Relaxed structures from a DFT study of gaseous HfCl(NH2)3; name: triamidochlorohafnium

They can include metastable forms and fragments. An ion may have rearranged or come apart. Learned potentials proposed many of the starting structures.

The neutral form of HfCl(NH2)3 (1 Cl, 6 H, 1 Hf and 3 N atoms, singlet), relaxed in ωB97X-D3(BJ):
11
pbc="F F F"
Hf -0.334 0.369 0.072
Cl -1.913 2.121 0.417
N 0.119 -0.588 1.806
H 1.048 -0.757 2.163
H -0.558 -0.908 2.485
N -1.033 -1.036 -1.22
H -1.035 -2.034 -1.063
H -1.5 -0.84 -2.095
N 1.411 1.073 -0.695
H 1.897 1.9 -0.373
H 1.896 0.699 -1.497

The cation of HfCl(NH2)3 (1 Cl, 6 H, 1 Hf and 3 N atoms, charge +1, doublet), relaxed in ωB97X-D3(BJ):
11
pbc="F F F"
Hf -0.234 0.697 -0.115
Cl -1.81 2.391 -0.115
N -0.263 -0.509 1.6
H -1.082 -0.664 2.185
H 0.48 -1.128 1.918
N -0.899 -1.11 -0.923
H -0.321 -1.883 -1.244
H -1.873 -1.406 -0.954
N 1.628 1.117 -0.671
H 2.403 0.465 -0.733
H 1.971 2.031 -0.949

The anion of HfCl(NH2)3 (1 Cl, 6 H, 1 Hf and 3 N atoms, charge -1, doublet), relaxed in ωB97X-D3(BJ):
11
pbc="F F F"
Hf -0.406 0.456 0.168
Cl -1.63 2.263 -1.09
N 0.529 -0.987 1.367
H 1.342 -0.813 1.942
H 0.087 -1.84 1.684
N -1.563 -1.02 -0.78
H -1.327 -1.997 -0.873
H -2.291 -0.789 -1.443
N 1.427 1.424 -0.173
H 1.489 2.301 -0.674
H 2.344 1.002 -0.128
